Relaxed structures from a DFT study of Zr on Al's site in Al2O3 (R-3c)

They can include metastable forms and reference structures, such as a clean host or a free molecule. Learned potentials proposed many of the starting structures, and made any amorphous part.

A periodic cell (Al75O114Zr, net moment 1 μB), relaxed in DD-r2SCAN (32.2% exact exchange):
190
Lattice="4.7188 10.8976 -4.2966 7.0782 -9.5354 -4.2966 -11.797 -1.3622 -4.2966" pbc="T T T"
O -0.729 -1.476 -11.807
O 1.634 0.113 -11.821
O -0.908 1.364 -11.826
Al -0.002 -0.002 -10.981
Al 0.009 -2.723 -10.498
Al -2.358 1.363 -10.504
Al 2.359 1.362 -10.509
O -1.632 -5.328 -9.663
O -3.803 -4.078 -9.662
O 0.915 -4.089 -9.662
O -1.63 -2.832 -9.668
O 3.081 -2.834 -9.669
O -3.984 -1.251 -9.678
O 0.725 -1.25 -9.67
O 5.439 -1.249 -9.671
O -1.443 0 -9.675
O 3.273 0.001 -9.676
O -3.988 1.253 -9.667
O 0.723 1.252 -9.677
O 5.438 1.255 -9.672
O -1.636 2.837 -9.675
O 3.081 2.835 -9.679
O -3.802 4.081 -9.664
O 0.913 4.084 -9.675
O -1.639 5.338 -9.663
Al -4.728 -5.432 -8.818
Al 0.004 -5.448 -8.827
Al -2.354 -1.361 -8.834
Al 2.362 -1.36 -8.837
Al 7.074 -1.357 -8.833
Al -4.71 2.72 -8.828
Al -0.002 2.723 -8.843
Al 4.716 2.728 -8.841
Al -2.361 6.807 -8.825
Al -2.355 -4.088 -8.354
Al 2.355 -4.083 -8.354
Al -4.707 -0.005 -8.354
Al 0.001 0.002 -8.358
Al 4.717 0.003 -8.359
Al 9.438 0.004 -8.355
Al -2.357 4.089 -8.355
Al 2.361 4.087 -8.362
Al -4.717 -8.16 -8.341
Al -4.731 8.167 -8.344
O -0.917 -9.537 -7.528
O -3.08 -8.285 -7.529
O -5.448 -6.7 -7.508
O -0.725 -6.708 -7.531
O 1.445 -5.451 -7.52
O -3.273 -5.445 -7.516
O -5.445 -4.205 -7.516
O -0.719 -4.202 -7.521
O 3.983 -4.189 -7.514
O -3.066 -2.621 -7.518
O 1.634 -2.615 -7.522
O 6.353 -2.607 -7.521
O -5.564 -1.409 -7.533
O -0.91 -1.361 -7.522
O 3.808 -1.37 -7.535
O 8.52 -1.345 -7.519
O -3.077 -0.114 -7.523
O 1.644 -0.112 -7.535
O 6.353 -0.106 -7.522
O -5.406 1.484 -7.514
O -0.744 1.478 -7.549
O 3.998 1.481 -7.535
O 8.717 1.477 -7.521
O -3.263 2.731 -7.516
O 1.436 2.726 -7.539
O 6.169 2.723 -7.523
O -5.437 3.977 -7.514
O -0.725 3.981 -7.523
O 4.01 3.992 -7.549
O 8.716 3.976 -7.52
O -7.793 5.557 -7.515
O -3.083 5.558 -7.517
O 1.635 5.556 -7.523
O -5.63 6.805 -7.503
O -0.919 6.81 -7.519
O -3.087 8.063 -7.523
Al -7.08 -6.813 -6.68
Al -2.36 -6.81 -6.687
Al 2.357 -6.81 -6.681
Al -4.697 -2.745 -6.683
Al -0.002 -2.728 -6.683
Al 4.718 -2.718 -6.684
Al 9.443 -2.691 -6.683
Al -7.025 1.387 -6.664
Al -2.361 1.358 -6.688
Al 2.358 1.374 -6.706
Al 7.083 1.362 -6.683
Al -4.716 5.448 -6.678
Al -0.003 5.453 -6.685
Al 4.718 5.452 -6.69
Al -2.36 9.534 -6.685
Al 2.352 -9.528 -6.204
Al -4.723 -5.456 -6.203
Al 0 -5.451 -6.208
Al 4.695 -5.428 -6.205
Al -7.037 -1.366 -6.192
Al -2.365 -1.371 -6.213
Al 2.36 -1.367 -6.221
Al 7.084 -1.36 -6.211
Al -4.699 2.732 -6.206
Al -0.019 2.726 -6.231
Al 4.735 2.738 -6.226
Al -9.459 2.775 -6.191
Al -2.362 6.813 -6.206
Al 2.353 6.824 -6.217
Al 7.074 6.788 -6.205
O 0.822 1.302 -5.467
O 3.094 2.714 -5.457
O 3.082 -8.06 -5.367
O 0.915 -6.813 -5.378
O 5.618 -6.802 -5.366
O -1.639 -5.561 -5.38
O 3.075 -5.557 -5.368
O -8.716 -3.993 -5.366
O -3.997 -3.984 -5.372
O 0.72 -3.986 -5.37
O 5.434 -3.972 -5.366
O -6.159 -2.733 -5.365
O -1.451 -2.735 -5.381
O 3.268 -2.724 -5.369
O -8.715 -1.478 -5.385
O -3.991 -1.48 -5.363
O 0.715 -1.493 -5.382
O 5.453 -1.483 -5.377
O -1.663 0.103 -5.376
O 3.135 0.093 -5.424
O -8.536 1.353 -5.412
O -3.802 1.367 -5.367
O 5.649 1.365 -5.38
O -6.348 2.617 -5.372
O -1.641 2.619 -5.37
O -3.994 4.201 -5.367
O 0.713 4.206 -5.38
O 5.45 4.201 -5.371
O -1.451 5.454 -5.368
O 3.283 5.481 -5.383
O 0.716 6.708 -5.379
O 5.444 6.695 -5.365
O 3.071 8.282 -5.362
O 0.906 9.54 -5.372
O 7.782 -5.539 -5.333
O -6.331 0.114 -5.332
Al 2.357 4.169 -4.568
Al 4.714 -8.173 -4.529
Al -2.362 -4.091 -4.54
Al 2.352 -4.088 -4.53
Al -9.438 -0.006 -4.54
Al -4.703 -0.001 -4.523
Al -0.05 -0.048 -4.548
Al 4.775 -0.017 -4.537
Al -2.362 4.093 -4.531
Al 4.708 8.157 -4.52
Al 2.359 -6.814 -4.059
Al -4.725 -2.727 -4.059
Al -0.008 -2.734 -4.055
Al 4.712 -2.729 -4.058
Al -7.068 1.353 -4.053
Al -2.361 1.368 -4.062
Al 4.731 5.447 -4.06
Al -0.006 5.462 -4.056
Zr 2.31 1.399 -3.9
O 1.638 -5.353 -3.22
O -0.921 -4.09 -3.228
O 3.804 -4.092 -3.22
O 1.63 -2.876 -3.213
O -3.099 -2.846 -3.221
O -5.44 -1.254 -3.216
O -0.805 -1.291 -3.236
O 3.998 -1.255 -3.224
O 1.306 -0.247 -3.179
O -3.28 0.009 -3.218
O 4.242 1.228 -3.173
O -5.44 1.257 -3.212
O -0.713 1.251 -3.23
O -3.084 2.838 -3.219
O 1.508 3.059 -3.173
O -0.943 4.112 -3.213
O 3.797 4.081 -3.233
O 1.645 5.416 -3.238
Al -2.395 -1.371 -2.386
Al 2.368 -1.424 -2.357
Al -0.076 2.756 -2.345
Al -0.024 -0.055 -1.9
O -1.647 -0.111 -1.071
O 0.732 1.467 -1.115
O 0.901 -1.392 -1.026

A periodic cell (Al75O114Zr, charge -1, net moment 2 μB), relaxed in DD-r2SCAN (32.2% exact exchange):
190
Lattice="4.7188 10.8976 -4.2966 7.0782 -9.5354 -4.2966 -11.797 -1.3622 -4.2966" pbc="T T T"
O -0.731 -1.472 -11.806
O 1.636 0.113 -11.823
O -0.909 1.366 -11.826
Al -0.001 0.001 -10.984
Al 0.01 -2.722 -10.501
Al -2.358 1.364 -10.505
Al 2.359 1.362 -10.513
O -1.634 -5.324 -9.659
O -3.803 -4.069 -9.653
O 0.914 -4.09 -9.663
O -1.628 -2.828 -9.667
O 3.078 -2.837 -9.676
O 0.725 -1.251 -9.675
O -3.979 -1.248 -9.68
O 5.439 -1.249 -9.676
O -1.443 0 -9.676
O 3.273 -0.001 -9.683
O -3.985 1.256 -9.667
O 0.722 1.252 -9.683
O 5.439 1.254 -9.675
O -1.637 2.839 -9.676
O 3.082 2.835 -9.683
O -3.804 4.084 -9.666
O 0.913 4.083 -9.675
O -1.64 5.339 -9.663
Al 0.002 -5.451 -8.829
Al -4.726 -5.431 -8.816
Al -2.354 -1.359 -8.83
Al 2.361 -1.361 -8.84
Al 7.071 -1.359 -8.831
Al -4.713 2.72 -8.828
Al 0 2.721 -8.84
Al 4.715 2.725 -8.84
Al -2.363 6.809 -8.829
Al -4.716 -8.157 -8.357
Al -2.353 -4.09 -8.355
Al 2.355 -4.086 -8.357
Al 0.003 0.004 -8.358
Al 4.713 0.001 -8.358
Al 9.436 0.008 -8.355
Al -2.357 4.089 -8.357
Al 2.361 4.081 -8.358
Al -4.735 8.168 -8.357
Al -4.715 -0.01 -8.347
O 3.811 -1.388 -7.559
O -0.749 1.48 -7.559
O 4.015 3.994 -7.559
O -0.917 -9.537 -7.526
O -3.08 -8.285 -7.526
O -5.449 -6.702 -7.503
O -0.722 -6.708 -7.529
O 1.446 -5.451 -7.521
O -3.269 -5.442 -7.509
O -5.441 -4.211 -7.513
O -0.717 -4.202 -7.521
O 3.98 -4.191 -7.517
O -3.055 -2.623 -7.514
O 1.631 -2.62 -7.526
O 6.353 -2.606 -7.522
O -5.532 -1.431 -7.536
O -0.908 -1.361 -7.524
O 8.517 -1.334 -7.514
O -7.462 -0.139 -7.46
O -3.075 -0.113 -7.522
O 1.642 -0.118 -7.548
O 6.35 -0.106 -7.524
O -5.399 1.492 -7.512
O 3.999 1.481 -7.548
O 8.715 1.481 -7.521
O -3.261 2.734 -7.517
O 1.436 2.722 -7.548
O 6.171 2.723 -7.526
O -5.438 3.981 -7.519
O -0.726 3.983 -7.526
O 8.716 3.978 -7.521
O -7.79 5.567 -7.513
O -3.085 5.559 -7.521
O 1.635 5.552 -7.524
O -5.629 6.805 -7.503
O -0.922 6.808 -7.521
O -3.089 8.065 -7.529
Al -7.081 -6.812 -6.681
Al -2.359 -6.811 -6.687
Al 2.359 -6.809 -6.681
Al -4.684 -2.753 -6.682
Al -0.002 -2.729 -6.68
Al 4.718 -2.72 -6.687
Al 9.444 -2.68 -6.682
Al -7.045 1.39 -6.677
Al -2.356 1.36 -6.687
Al 2.359 1.362 -6.681
Al 7.082 1.363 -6.68
Al -4.717 5.447 -6.681
Al 4.714 5.446 -6.687
Al -0.003 5.451 -6.68
Al -2.361 9.534 -6.687
Al 2.351 -9.527 -6.204
Al -4.723 -5.46 -6.204
Al 0 -5.452 -6.208
Al 4.707 -5.436 -6.208
Al -7.017 -1.361 -6.2
Al -2.357 -1.368 -6.207
Al 2.36 -1.375 -6.227
Al 7.081 -1.357 -6.207
Al -4.702 2.728 -6.208
Al -0.012 2.729 -6.227
Al 4.728 2.732 -6.227
Al -9.47 2.777 -6.2
Al -2.363 6.812 -6.208
Al 2.353 6.811 -6.207
Al 7.072 6.794 -6.208
O 3.162 0.049 -5.484
O 0.821 1.322 -5.484
O 3.094 2.714 -5.484
O 3.084 -8.061 -5.367
O 0.917 -6.813 -5.379
O 5.624 -6.805 -5.371
O -1.639 -5.562 -5.379
O 3.079 -5.56 -5.369
O -8.717 -3.986 -5.371
O -3.996 -3.988 -5.371
O 0.72 -3.989 -5.371
O 5.436 -3.974 -5.366
O -6.154 -2.735 -5.363
O -1.451 -2.741 -5.383
O 3.269 -2.735 -5.375
O -8.716 -1.465 -5.401
O -3.982 -1.484 -5.356
O 0.712 -1.495 -5.386
O 5.453 -1.485 -5.377
O -1.654 0.106 -5.377
O -8.53 1.358 -5.401
O -3.801 1.365 -5.366
O 5.657 1.365 -5.386
O -6.347 2.618 -5.371
O -1.644 2.622 -5.375
O -3.995 4.199 -5.369
O 0.708 4.216 -5.385
O 5.452 4.199 -5.375
O -1.455 5.457 -5.371
O 3.277 5.465 -5.377
O 0.71 6.713 -5.383
O 5.441 6.695 -5.366
O 3.065 8.276 -5.356
O 0.903 9.54 -5.371
O 7.782 -5.529 -5.311
O -6.321 0.111 -5.311
Al 4.719 -8.17 -4.532
Al -2.36 -4.094 -4.534
Al 2.352 -4.09 -4.531
Al -9.438 0 -4.543
Al -4.7 -0.004 -4.519
Al -0.019 -0.022 -4.544
Al 4.746 -0.005 -4.544
Al -2.36 4.094 -4.531
Al 2.349 4.113 -4.543
Al 4.706 8.158 -4.519
Al 2.36 -6.815 -4.06
Al -4.725 -2.73 -4.058
Al -0.011 -2.723 -4.051
Al 4.717 -2.727 -4.063
Al -7.066 1.351 -4.06
Al -2.361 1.364 -4.063
Al 4.721 5.448 -4.063
Al 0.006 5.457 -4.051
Zr 2.359 1.362 -3.872
O 1.638 -5.355 -3.22
O -0.921 -4.092 -3.225
O 3.806 -4.093 -3.222
O -3.104 -2.855 -3.218
O 1.632 -2.881 -3.215
O -5.439 -1.259 -3.212
O -0.834 -1.306 -3.239
O 4.009 -1.265 -3.224
O 1.251 -0.28 -3.163
O -3.287 0.006 -3.216
O -0.741 1.246 -3.224
O -5.44 1.258 -3.207
O -3.089 2.836 -3.222
O 1.491 3.143 -3.163
O -0.953 4.114 -3.215
O 3.809 4.105 -3.224
O 1.645 5.461 -3.239
Al -2.402 -1.379 -2.386
Al 2.366 -1.406 -2.381
Al -0.042 2.739 -2.381
Al -0.03 -0.054 -1.903
O -1.651 -0.115 -1.066
O 0.728 1.469 -1.104
O 0.896 -1.393 -1.015

A periodic cell (Al75O114Zr, charge +1), relaxed in r2SCAN:
190
Lattice="4.7594 10.9914 -4.332 7.1392 -9.6175 -4.332 -11.8986 -1.3739 -4.332" pbc="T T T"
O -0.73 -1.487 -11.912
O 1.65 0.114 -11.921
O -0.916 1.374 -11.921
Al -0.003 -0.002 -11.074
Al 0.007 -2.747 -10.584
Al -2.38 1.374 -10.585
Al 2.379 1.374 -10.585
O -4.026 -1.264 -9.754
O 0.731 -1.26 -9.75
O 5.486 -1.261 -9.752
O -1.456 0 -9.752
O 3.301 0.001 -9.751
O 0.73 1.262 -9.751
O 5.484 1.264 -9.75
O 3.107 2.858 -9.751
O 0.922 4.118 -9.75
O -1.644 -5.375 -9.743
O -3.833 -4.12 -9.746
O 0.924 -4.122 -9.742
O -1.646 -2.857 -9.75
O 3.109 -2.858 -9.749
O -4.028 1.262 -9.745
O -1.651 2.858 -9.749
O -3.836 4.114 -9.742
O -1.652 5.382 -9.742
Al -4.766 -5.484 -8.896
Al 0.005 -5.489 -8.896
Al -2.376 -1.375 -8.913
Al 2.382 -1.375 -8.916
Al 7.137 -1.37 -8.913
Al -4.754 2.744 -8.902
Al -0.003 2.746 -8.916
Al 4.758 2.751 -8.916
Al -2.377 6.861 -8.896
Al -4.761 -8.233 -8.403
Al -2.378 -4.124 -8.422
Al 2.377 -4.12 -8.42
Al -4.744 0.002 -8.422
Al -0.003 -0.002 -8.427
Al 4.762 -0.002 -8.427
Al 9.519 0.002 -8.422
Al -2.377 4.123 -8.42
Al 2.379 4.125 -8.427
Al -4.769 8.237 -8.403
O -0.925 -9.619 -7.589
O -3.107 -8.357 -7.589
O -5.493 -6.758 -7.572
O -0.732 -6.764 -7.589
O -3.303 -5.495 -7.58
O 1.457 -5.496 -7.579
O -5.494 -4.238 -7.58
O -0.729 -4.237 -7.581
O 4.021 -4.227 -7.577
O -3.101 -2.642 -7.583
O 1.648 -2.637 -7.582
O 6.41 -2.632 -7.586
O -5.641 -1.405 -7.591
O -0.921 -1.374 -7.584
O 3.839 -1.38 -7.591
O 8.597 -1.364 -7.583
O -3.105 -0.114 -7.586
O 1.653 -0.115 -7.587
O 6.409 -0.11 -7.584
O -5.462 1.494 -7.574
O -0.736 1.486 -7.591
O 4.032 1.489 -7.587
O 8.792 1.488 -7.581
O 1.453 2.747 -7.587
O 6.218 2.745 -7.582
O -3.292 2.753 -7.577
O -5.485 4.009 -7.575
O -0.728 4.012 -7.582
O 4.034 4.015 -7.591
O 8.79 4.01 -7.579
O -7.862 5.604 -7.58
O -3.109 5.607 -7.579
O 1.649 5.606 -7.584
O -5.68 6.865 -7.572
O -0.926 6.871 -7.581
O -3.113 8.137 -7.589
Al 2.379 1.374 -6.789
Al -7.14 -6.873 -6.735
Al -2.38 -6.867 -6.742
Al 2.376 -6.868 -6.735
Al -4.741 -2.769 -6.741
Al -0.006 -2.752 -6.744
Al 4.763 -2.748 -6.746
Al 9.527 -2.721 -6.741
Al -7.076 1.429 -6.696
Al -2.382 1.37 -6.746
Al 7.145 1.371 -6.744
Al -4.757 5.497 -6.735
Al -0.002 5.502 -6.744
Al 4.757 5.499 -6.746
Al -2.378 9.616 -6.742
Al 2.374 -9.612 -6.252
Al -4.763 -5.503 -6.252
Al 0 -5.496 -6.253
Al 4.734 -5.479 -6.252
Al -2.392 -1.386 -6.269
Al 2.38 -1.393 -6.276
Al 7.154 -1.378 -6.269
Al -4.733 2.76 -6.252
Al -0.018 2.756 -6.276
Al 4.775 2.758 -6.276
Al 7.136 6.84 -6.252
Al -2.381 6.87 -6.253
Al 2.375 6.885 -6.269
Al -7.089 -1.385 -6.234
Al -9.536 2.797 -6.234
O -8.79 -1.47 -5.456
O 3.167 0.091 -5.456
O 0.875 1.333 -5.456
O -8.611 1.366 -5.456
O 3.096 2.697 -5.456
O 3.106 -8.13 -5.41
O 0.92 -6.87 -5.417
O 5.668 -6.865 -5.41
O -1.652 -5.609 -5.42
O 3.101 -5.606 -5.41
O 7.854 -5.597 -5.392
O -8.789 -4.024 -5.41
O -4.032 -4.016 -5.418
O 0.726 -4.013 -5.413
O 5.482 -4.012 -5.41
O -6.213 -2.76 -5.411
O -1.461 -2.752 -5.422
O 3.3 -2.747 -5.41
O -4.032 -1.491 -5.414
O 0.725 -1.493 -5.419
O 5.508 -1.509 -5.427
O -6.395 0.118 -5.392
O -1.682 0.105 -5.427
O -3.836 1.379 -5.41
O 5.689 1.375 -5.419
O -6.4 2.644 -5.41
O -1.65 2.637 -5.41
O -4.026 4.239 -5.41
O 0.724 4.239 -5.419
O 5.488 4.231 -5.41
O -1.46 5.499 -5.413
O 3.311 5.525 -5.427
O 0.727 6.762 -5.422
O 5.492 6.753 -5.41
O 3.104 8.358 -5.414
O 0.917 9.62 -5.418
Al 4.75 -8.242 -4.564
Al -2.383 -4.125 -4.581
Al 2.373 -4.126 -4.57
Al -0.081 -0.054 -4.602
Al -9.519 0 -4.563
Al -4.746 -0.001 -4.564
Al 4.846 -0.043 -4.602
Al -2.381 4.128 -4.57
Al 2.373 4.219 -4.602
Al 4.751 8.232 -4.564
Al 2.379 -6.873 -4.088
Al -0.006 -2.764 -4.09
Al 4.753 -2.762 -4.09
Al -4.762 -2.749 -4.09
Al -7.13 1.369 -4.071
Al -2.389 1.386 -4.09
Al -0.011 5.508 -4.09
Al 4.774 5.498 -4.09
Zr 2.379 1.374 -3.921
O -0.927 -4.124 -3.254
O -3.118 -2.864 -3.252
O -0.776 -1.283 -3.259
O 4.028 -1.247 -3.258
O -0.715 1.256 -3.258
O 3.824 4.112 -3.258
O 1.656 5.435 -3.259
O 1.65 -5.396 -3.245
O 3.834 -4.125 -3.243
O 1.645 -2.887 -3.242
O -5.487 -1.263 -3.248
O 1.372 -0.175 -3.222
O -3.303 0.007 -3.248
O -5.486 1.266 -3.24
O 4.224 1.275 -3.222
O -3.111 2.863 -3.243
O 1.542 3.021 -3.222
O -0.944 4.14 -3.242
Al 2.395 -1.457 -2.364
Al -2.408 -1.38 -2.409
Al -0.08 2.775 -2.364
Al -0.035 -0.039 -1.902
O 0.919 -1.391 -1.06
O -1.664 -0.11 -1.079
O 0.741 1.477 -1.124

A periodic cell (Al75O114Zr, net moment 1 μB), relaxed in r2SCAN:
190
Lattice="4.7594 10.9914 -4.332 7.1392 -9.6175 -4.332 -11.8986 -1.3739 -4.332" pbc="T T T"
O -0.735 -1.488 -11.904
O 1.648 0.114 -11.918
O -0.916 1.376 -11.923
Al -0.002 -0.002 -11.073
Al 0.009 -2.747 -10.582
Al -2.378 1.375 -10.588
Al 2.379 1.373 -10.594
O -4.018 -1.261 -9.757
O 5.486 -1.26 -9.751
O -1.455 0 -9.754
O 3.301 0.001 -9.756
O 0.729 1.263 -9.757
O 5.485 1.265 -9.752
O -1.651 2.862 -9.754
O 3.107 2.859 -9.758
O 0.921 4.119 -9.754
O -1.646 -5.374 -9.743
O -3.836 -4.114 -9.742
O 0.923 -4.124 -9.742
O -1.645 -2.857 -9.748
O 3.108 -2.859 -9.748
O 0.732 -1.261 -9.749
O -4.022 1.264 -9.747
O -3.835 4.117 -9.744
O -1.653 5.384 -9.743
Al -4.768 -5.479 -8.893
Al 0.004 -5.495 -8.901
Al -2.374 -1.373 -8.909
Al 2.382 -1.372 -8.911
Al 7.135 -1.369 -8.908
Al -4.751 2.744 -8.903
Al -0.002 2.746 -8.918
Al 4.756 2.752 -8.915
Al -2.381 6.865 -8.9
Al -4.757 -8.231 -8.407
Al -2.376 -4.123 -8.421
Al 2.375 -4.118 -8.42
Al -4.748 -0.005 -8.42
Al 0.001 0.002 -8.424
Al 4.758 0.003 -8.425
Al 9.519 0.004 -8.422
Al -2.378 4.124 -8.422
Al 2.381 4.123 -8.428
Al -4.772 8.237 -8.411
O -0.925 -9.619 -7.59
O -3.106 -8.356 -7.592
O -5.494 -6.758 -7.57
O -0.731 -6.765 -7.593
O -3.301 -5.492 -7.578
O 1.458 -5.498 -7.582
O -5.491 -4.241 -7.578
O -0.725 -4.238 -7.583
O 4.018 -4.225 -7.576
O -3.093 -2.643 -7.58
O 1.648 -2.637 -7.584
O 6.408 -2.629 -7.583
O -5.613 -1.42 -7.595
O -0.918 -1.373 -7.584
O 3.84 -1.381 -7.596
O 8.593 -1.357 -7.581
O -3.103 -0.115 -7.585
O 1.658 -0.113 -7.595
O 6.408 -0.108 -7.585
O -5.454 1.497 -7.576
O -0.75 1.491 -7.61
O 4.032 1.494 -7.596
O 8.792 1.49 -7.583
O 6.223 2.747 -7.585
O -3.291 2.755 -7.578
O 1.449 2.75 -7.6
O -5.484 4.011 -7.576
O -0.731 4.015 -7.585
O 4.045 4.027 -7.611
O 8.791 4.011 -7.582
O -7.86 5.606 -7.577
O -3.11 5.606 -7.579
O 1.649 5.604 -7.585
O -5.679 6.863 -7.564
O -0.927 6.868 -7.581
O -3.113 8.132 -7.584
Al 2.379 1.386 -6.759
Al -7.141 -6.872 -6.737
Al -2.38 -6.869 -6.744
Al 2.377 -6.868 -6.738
Al -4.737 -2.768 -6.74
Al -0.002 -2.752 -6.74
Al 4.759 -2.741 -6.742
Al 9.525 -2.714 -6.741
Al -7.087 1.399 -6.722
Al -2.381 1.369 -6.745
Al 7.144 1.373 -6.74
Al -4.756 5.495 -6.734
Al -0.003 5.5 -6.742
Al 4.758 5.499 -6.748
Al -2.38 9.616 -6.742
Al 2.372 -9.61 -6.253
Al -4.764 -5.502 -6.253
Al 0 -5.498 -6.256
Al 4.735 -5.475 -6.254
Al -2.385 -1.383 -6.261
Al 2.38 -1.379 -6.27
Al 7.145 -1.372 -6.26
Al -0.019 2.75 -6.28
Al -4.74 2.755 -6.255
Al 4.778 2.761 -6.275
Al 7.135 6.847 -6.254
Al -2.382 6.871 -6.254
Al 2.373 6.883 -6.266
Al -7.099 -1.378 -6.241
Al -9.54 2.798 -6.24
O 3.161 0.095 -5.467
O 0.83 1.314 -5.511
O -8.609 1.366 -5.457
O 3.124 2.736 -5.501
O 3.109 -8.13 -5.412
O 0.923 -6.871 -5.423
O 5.667 -6.86 -5.41
O -1.654 -5.609 -5.424
O 3.101 -5.605 -5.412
O 7.849 -5.588 -5.378
O -8.791 -4.027 -5.41
O -4.032 -4.018 -5.417
O 0.726 -4.02 -5.414
O 5.481 -4.006 -5.41
O -6.212 -2.757 -5.409
O -1.463 -2.759 -5.426
O 3.297 -2.747 -5.413
O -8.789 -1.493 -5.427
O -4.026 -1.493 -5.407
O 0.721 -1.506 -5.426
O 5.499 -1.495 -5.421
O -6.386 0.115 -5.377
O -1.677 0.104 -5.42
O -3.835 1.378 -5.411
O 5.698 1.376 -5.424
O -6.403 2.64 -5.417
O -1.655 2.641 -5.415
O -4.028 4.237 -5.411
O 0.72 4.242 -5.424
O 5.498 4.238 -5.415
O -1.463 5.501 -5.412
O 3.312 5.527 -5.428
O 0.722 6.765 -5.423
O 5.491 6.753 -5.409
O 3.097 8.354 -5.406
O 0.914 9.622 -5.417
Al 4.755 -8.243 -4.568
Al -2.382 -4.126 -4.579
Al 2.372 -4.123 -4.569
Al -9.519 -0.006 -4.582
Al -4.744 -0.002 -4.563
Al -0.048 -0.046 -4.587
Al 4.814 -0.016 -4.577
Al -2.382 4.128 -4.571
Al 2.379 4.203 -4.609
Al 4.749 8.228 -4.559
Al 2.38 -6.873 -4.091
Al -4.766 -2.75 -4.091
Al -0.008 -2.757 -4.086
Al 4.753 -2.752 -4.089
Al -7.129 1.365 -4.085
Al -2.382 1.38 -4.093
Al -0.006 5.509 -4.087
Al 4.773 5.494 -4.092
Zr 2.328 1.412 -3.928
O -0.929 -4.125 -3.254
O -0.811 -1.302 -3.262
O 4.033 -1.266 -3.25
O -0.721 1.262 -3.255
O 3.829 4.117 -3.26
O 1.659 5.46 -3.265
O 1.652 -5.399 -3.246
O 3.837 -4.127 -3.247
O -3.126 -2.87 -3.248
O 1.644 -2.9 -3.24
O -5.487 -1.265 -3.243
O 1.317 -0.247 -3.207
O -3.309 0.009 -3.245
O 4.276 1.238 -3.201
O -5.487 1.268 -3.238
O -3.111 2.862 -3.245
O 1.522 3.082 -3.2
O -0.951 4.146 -3.24
Al -2.415 -1.383 -2.408
Al 2.389 -1.434 -2.379
Al -0.078 2.777 -2.366
Al -0.024 -0.056 -1.914
O -1.661 -0.112 -1.079
O 0.736 1.479 -1.124
O 0.909 -1.403 -1.035
